Relaxed point defects in Zr4SiGe (P4/mcc)

Each is one defect in a periodic cell, named by the atoms that it adds and removes. Nearby atoms may have rearranged, and its site needn't be the most stable one. Unless it was free, the lattice is the bulk crystal's, which may come from another functional.

Cu in place of one Zr atom (CuGe8Si8Zr31), relaxed in r2SCAN:
48
Lattice="0 0 10.6976 -6.6512 -6.6512 -5.3488 6.6512 -6.6512 5.3488" pbc="T T T"
Zr -4.391 -7.691 -2.673
Ge -3.31 -9.988 -1.33
Ge -3.308 -3.338 -1.335
Zr -0.992 -11.01 0
Zr -2.24 -7.693 0
Zr -4.382 -5.615 0
Zr -1.016 -4.424 0
Si -0.004 -13.294 1.326
Ge -3.31 -9.988 1.33
Si 0.017 -6.656 1.34
Ge -3.308 -3.338 1.335
Zr 1.027 -11.036 2.684
Zr -1.017 -8.923 2.683
Zr -4.391 -7.691 2.673
Zr 2.256 -7.704 2.663
Zr -2.272 -5.649 2.67
Zr 1.036 -4.392 2.677
Zr -1.027 -2.266 2.677
Si 0.003 -13.297 4.009
Ge -3.311 -9.978 4.007
Si 0.003 -6.655 4.012
Zr -1.024 -11.04 5.349
Zr 1.034 -8.924 5.349
Zr -2.248 -7.684 5.349
Zr 4.385 -7.683 5.349
Zr -4.384 -5.621 5.349
Zr 2.268 -5.633 5.349
Zr -1.053 -4.388 5.349
Zr 1.032 -2.267 5.349
Si 0.003 -13.297 6.688
Ge -3.311 -9.978 6.691
Si 0.003 -6.655 6.686
Zr 1.027 -11.036 8.014
Zr -1.017 -8.923 8.015
Zr 2.256 -7.704 8.034
Zr -2.272 -5.649 8.028
Zr 4.383 -5.634 8.021
Zr 1.036 -4.392 8.021
Zr -1.027 -2.266 8.02
Si -0.004 -13.294 9.372
Ge 3.308 -9.976 9.363
Si 0.017 -6.656 9.358
Cu 0.837 -8.662 10.698
Zr 4.389 -7.685 10.698
Zr 2.27 -5.613 10.698
Zr 1.037 -2.265 10.698
Ge 3.308 -9.976 12.032
Zr 4.383 -5.634 13.374

Cu in place of one Ge atom (CuGe7Si8Zr32), relaxed in r2SCAN:
48
Lattice="0 0 10.6976 -6.6512 -6.6512 -5.3488 6.6512 -6.6512 5.3488" pbc="T T T"
Si -6.648 -6.65 -4.01
Zr -4.38 -7.675 -2.671
Ge -3.321 -3.323 -1.423
Ge -3.32 -9.974 -1.335
Si -6.645 -6.65 -1.335
Zr -1.021 -11.033 0
Zr -2.263 -7.67 -0.002
Zr -4.376 -5.611 0
Zr -1.032 -4.379 0
Ge -3.32 -9.974 1.339
Si -6.644 -6.646 1.339
Si 0.003 -6.646 1.339
Ge -3.32 -3.323 1.339
Zr 1.03 -11.03 2.67
Zr -1.022 -8.915 2.678
Zr -4.378 -7.67 2.68
Zr 2.275 -7.673 2.67
Zr -2.265 -5.61 2.678
Zr 1.027 -4.38 2.68
Zr -1.033 -2.267 2.678
Ge -3.32 -9.974 4.014
Si -6.647 -6.647 4.014
Si 0.004 -6.65 4.013
Ge -3.321 -3.323 4.102
Zr -1.016 -11.031 5.347
Zr 1.043 -8.918 5.348
Zr -2.261 -7.675 5.349
Zr 4.387 -7.686 5.349
Zr 2.273 -5.627 5.347
Zr 1.032 -2.264 5.349
Zr -4.376 -5.624 5.357
Zr -1.02 -4.378 5.357
Ge -3.32 -9.974 6.688
Si 0.007 -6.65 6.688
Cu -3.321 -3.323 6.689
Zr 1.043 -11.03 8.027
Zr -1.016 -8.917 8.029
Zr 2.275 -7.686 8.027
Zr -2.264 -5.624 8.019
Zr 4.388 -5.626 8.029
Zr 1.032 -4.382 8.027
Zr -1.02 -2.267 8.018
Si 0.007 -6.647 9.362
Zr 1.03 -8.918 10.706
Zr 4.387 -7.673 10.706
Zr 2.272 -5.622 10.698
Zr 1.027 -2.265 10.696
Zr 4.39 -5.621 13.376

Cu in place of one Si atom (CuGe8Si7Zr32), relaxed in r2SCAN:
48
Lattice="0 0 10.6976 -6.6512 -6.6512 -5.3488 6.6512 -6.6512 5.3488" pbc="T T T"
Cu -6.646 -6.649 -4.009
Zr -4.378 -7.672 -2.656
Si -6.646 -6.648 -1.367
Ge -3.322 -9.976 -1.335
Ge -3.318 -3.325 -1.335
Zr -1.018 -11.032 -0.014
Zr -2.265 -7.677 -0.001
Zr -4.387 -5.621 0
Zr -1.02 -4.378 -0.002
Ge -3.315 -9.98 1.339
Si -6.646 -6.648 1.34
Si 0.005 -6.648 1.338
Ge -3.315 -3.317 1.339
Zr 1.029 -11.031 2.692
Zr -1.02 -8.918 2.68
Zr -4.386 -7.676 2.678
Zr 2.274 -7.677 2.679
Zr -2.264 -5.619 2.679
Zr 1.03 -4.379 2.68
Zr -1.018 -2.265 2.692
Ge -3.318 -9.972 4.014
Si -6.646 -6.648 4.044
Si 0.005 -6.649 4.014
Zr -1.022 -11.04 5.349
Zr 1.034 -8.919 5.348
Zr -2.265 -7.673 5.347
Zr 4.39 -7.672 5.335
Zr -4.379 -5.625 5.335
Zr 2.275 -5.623 5.347
Zr -1.023 -4.379 5.348
Zr 1.033 -2.256 5.349
Ge -3.326 -9.968 6.688
Si 0.005 -6.649 6.688
Ge -3.326 -3.328 6.688
Zr 1.033 -11.04 8.026
Zr -1.023 -8.918 8.028
Zr 2.275 -7.673 8.028
Zr -2.265 -5.623 8.029
Zr 4.389 -5.624 8.041
Zr 1.034 -4.379 8.028
Zr -1.023 -2.257 8.026
Ge 3.329 -9.972 9.363
Si 0.005 -6.648 9.363
Zr 1.03 -8.918 10.696
Zr 4.397 -7.676 10.698
Zr 2.275 -5.62 10.697
Zr 1.029 -2.264 10.683
Zr 4.397 -5.621 13.375
